Relaxed structures from a DFT study of an ordered monolayer of the thiol C11H24OS (R-SH → RS* + H*, R = 11-hydroxyundecyl, H* on a surface anion) on bare anatase TiO2(101)

They can include metastable forms, forms that only their symmetry keeps from distorting, and reference structures, such as a clean host or a free molecule. Many lattices were held, and may come from another functional. Learned potentials proposed many of the starting structures, and made any amorphous part.

A slab (11 C, 24 H, 33 O, 1 S and 16 Ti atoms), relaxed in rev-vdW-DF2 with the first 12 atoms held:
85
Lattice="1.8875 5.1237 0 -7.5501 0 0 0 0 48" pbc="T T F"
O -3.777 1.525 1
O -0.002 1.525 1
O -5.664 3.627 1.66
O -1.889 3.627 1.66
Ti -3.776 3.12 1.878
Ti -0.001 3.12 1.878
Ti -3.777 0.345 2.408
Ti -0.002 0.345 2.408
O -3.777 5.083 2.402
O -0.002 5.083 2.402
O -3.776 2.171 3.378
O -0.001 2.171 3.378
O -5.668 5.033 4.484
O -1.889 5.036 4.472
Ti -0.004 1.644 5.319
Ti -3.778 1.664 5.338
O -5.668 2.072 5.393
O -1.887 2.068 5.394
O -3.778 3.563 5.978
O -0.004 3.57 5.985
Ti -1.886 3.95 6.037
Ti -5.67 3.925 6.087
O -3.79 0.627 6.888
O 0.014 0.629 6.892
O -1.903 3.545 8.017
O -5.663 3.539 8.054
Ti -0.004 0.202 8.807
Ti -3.777 0.225 8.859
O -1.888 0.612 8.905
O -5.668 0.605 8.965
O -3.781 2.091 9.542
O -0.004 2.101 9.527
Ti -1.883 2.503 9.565
Ti -5.677 2.446 9.716
O -5.668 4.311 10.433
O -1.866 4.271 10.42
O -1.906 2.043 11.53
O -5.687 2.12 11.648
Ti -5.658 3.929 12.316
O -3.763 4.377 12.42
Ti -1.879 3.902 12.451
O 0.004 4.28 12.46
Ti -1.887 1.123 13.061
O -3.745 0.582 13.339
O -0.028 0.629 13.278
Ti -5.662 0.975 13.396
O -1.911 2.754 13.911
O -5.509 2.871 14.001
H -5.081 3.317 14.78
S -5.944 0.148 15.596
H -3.177 1.525 15.755
H -1.911 4.196 15.773
C -2.448 4.927 16.398
C -3.46 1.017 16.695
H -0.796 2.081 16.784
H 0.196 4.899 16.9
H -4.027 1.759 17.286
H -2.714 4.422 17.342
C -2.205 0.581 17.461
C -1.208 1.706 17.74
H -6.161 2.682 17.916
H -7.119 0.38 18.195
H -1.735 2.559 18.208
H -2.515 0.125 18.422
C -0.062 1.261 18.649
C -6.571 2.352 18.892
H -4.001 3.358 19.065
H 0.498 3.244 19.336
H -4.931 1.017 19.358
H -0.475 0.911 19.616
C -5.424 1.905 19.799
C -4.387 3.002 20.041
H -1.763 3.941 20.077
H -2.74 1.657 20.461
H -4.884 3.871 20.51
H -5.835 1.572 20.773
C -3.208 2.556 20.909
C -2.148 3.648 21.072
H -0.5 2.313 21.532
H -2.615 4.553 21.506
H -3.588 2.253 21.905
C -0.969 3.225 21.937
O 0.085 4.205 21.967
H -0.302 5.055 22.254
H -1.311 2.995 22.967

A slab (11 C, 24 H, 33 O, 1 S and 16 Ti atoms), relaxed in rev-vdW-DF2 with the first 12 atoms held:
85
Lattice="1.8875 5.1237 0 -7.5501 0 0 0 0 48" pbc="T T F"
O -3.777 1.525 1
O -0.002 1.525 1
O -5.664 3.627 1.66
O -1.889 3.627 1.66
Ti -3.776 3.12 1.878
Ti -0.001 3.12 1.878
Ti -3.777 0.345 2.408
Ti -0.002 0.345 2.408
O -3.777 5.083 2.402
O -0.002 5.083 2.402
O -3.776 2.171 3.378
O -0.001 2.171 3.378
O -5.669 5.033 4.484
O -1.888 5.037 4.474
Ti -0.004 1.647 5.319
Ti -3.778 1.663 5.339
O -5.668 2.073 5.392
O -1.888 2.069 5.396
O -3.778 3.565 5.978
O -0.004 3.57 5.987
Ti -1.887 3.951 6.041
Ti -5.669 3.927 6.084
O -3.79 0.628 6.889
O 0.015 0.63 6.89
O -1.904 3.548 8.018
O -5.662 3.542 8.054
Ti -0.004 0.206 8.806
Ti -3.775 0.223 8.863
O -1.887 0.614 8.904
O -5.667 0.608 8.964
O -3.782 2.092 9.545
O -0.003 2.104 9.521
Ti -1.884 2.504 9.57
Ti -5.677 2.45 9.706
O -5.666 4.315 10.432
O -1.863 4.272 10.421
O -1.897 2.04 11.527
O -5.697 2.119 11.644
Ti -5.653 3.925 12.31
O -3.761 4.368 12.418
Ti -1.874 3.894 12.461
O 0.007 4.258 12.472
Ti -1.896 1.116 13.057
O -3.74 0.582 13.307
O -0.027 0.613 13.266
Ti -5.68 0.973 13.369
O -1.925 2.738 13.915
O -5.472 2.864 13.995
H -5.011 3.248 14.777
S -5.879 0.233 15.591
H -1.086 4.322 15.671
H -3.873 1.545 15.931
C -4.336 0.697 16.466
C -1.433 4.695 16.65
H 1.236 3.747 16.854
H -1.646 0.911 16.987
H -1.921 3.835 17.145
H -4.661 1.073 17.45
C -2.142 0.059 17.497
C 0.791 4.109 17.8
H -4.105 3.285 18.063
H -7.09 0.406 18.265
H 0.299 3.23 18.262
H -2.53 0.462 18.453
C -5.657 4.629 18.724
C -4.561 3.607 19.02
H -1.94 2.748 19.276
H -5.009 2.7 19.474
H -2.997 5.032 19.491
H 1.439 4.968 19.675
C -3.462 4.134 19.945
C -2.378 3.093 20.233
H 0.266 2.248 20.394
H -2.845 2.199 20.692
H -0.813 4.514 20.683
H -3.905 4.485 20.896
C -1.255 3.605 21.136
C -0.157 2.564 21.364
H -0.585 1.657 21.83
H 1.412 3.991 21.788
H -1.68 3.927 22.107
C 0.972 3.079 22.237
O -5.582 2.042 22.34
H -4.81 2.402 22.813
H 0.589 3.348 23.241
